Relaxed point defects in TaRu3 (P-6m2)

Each is one defect in a periodic cell, named by the atoms that it adds and removes. Nearby atoms may have rearranged, and its site needn't be the most stable one. Unless it was free, the lattice is the bulk crystal's, which may come from another functional.

One interstitial O atom (ORu48Ta16), relaxed in r2SCAN with the lattice free:
65
Lattice="0 0 -8.8958 -5.5347 -9.5864 0 -5.5347 9.5864 0" pbc="T T T"
Ta -5.548 -4.752 -8.894
Ta -2.75 -4.752 -8.894
Ta -6.897 -2.416 -8.894
Ta -4.149 -2.387 -8.881
Ta -1.401 -2.416 -8.894
Ta -5.498 0.007 -8.894
Ta -2.8 0.007 -8.894
Ta -4.149 2.414 -8.878
Ta -5.526 4.799 -8.878
Ta -2.772 4.799 -8.878
O -9.684 0.808 -7.695
Ru -5.708 -7.878 -6.556
Ru -9.684 -0.992 -6.556
Ru -8.125 1.709 -6.556
Ru -6.924 -5.574 -6.521
Ru -4.149 -5.552 -6.54
Ru -8.297 -3.197 -6.521
Ru -5.529 -3.184 -6.517
Ru -2.769 -3.184 -6.517
Ru -6.89 -0.805 -6.54
Ru -4.149 -0.794 -6.517
Ru -1.408 -0.805 -6.54
Ru -5.522 1.61 -6.521
Ru -2.777 1.61 -6.521
Ru -6.909 4.012 -6.521
Ru -4.149 4.004 -6.51
Ru -5.536 6.39 -6.521
Ru -11.058 0.015 -4.467
Ru -8.31 0.015 -4.467
Ru -9.684 2.395 -4.467
Ru -6.925 -7.175 -4.436
Ru -8.301 -4.784 -4.434
Ru -5.533 -4.784 -4.444
Ru -2.765 -4.784 -4.444
Ru -9.684 -2.397 -4.436
Ru -6.917 -2.387 -4.444
Ru -4.149 -2.387 -4.437
Ru -1.381 -2.387 -4.444
Ru -5.534 0.01 -4.444
Ru -2.765 0.01 -4.444
Ru -6.908 2.411 -4.436
Ru -4.149 2.407 -4.434
Ru -5.533 4.803 -4.434
Ru -5.535 -7.978 -2.365
Ru -4.149 -5.587 -2.372
Ru -5.534 -3.187 -2.367
Ru -2.764 -3.187 -2.367
Ru -9.684 -0.792 -2.365
Ru -6.92 -0.787 -2.372
Ru -4.149 -0.788 -2.367
Ru -1.378 -0.787 -2.372
Ru -8.298 1.609 -2.365
Ru -6.916 -5.571 -2.348
Ru -8.29 -3.191 -2.348
Ru -5.523 1.601 -2.348
Ru -2.775 1.601 -2.348
Ru -6.917 4.015 -2.348
Ru -4.149 4.004 -2.338
Ru -5.543 6.395 -2.348
Ta -4.149 -7.089 -0.025
Ta -8.222 -0.036 -0.025
Ta -0.077 -0.036 -0.025
Ta -6.907 2.412 -0.025
Ta -1.391 2.412 -0.025
Ta -4.149 7.189 -0.025
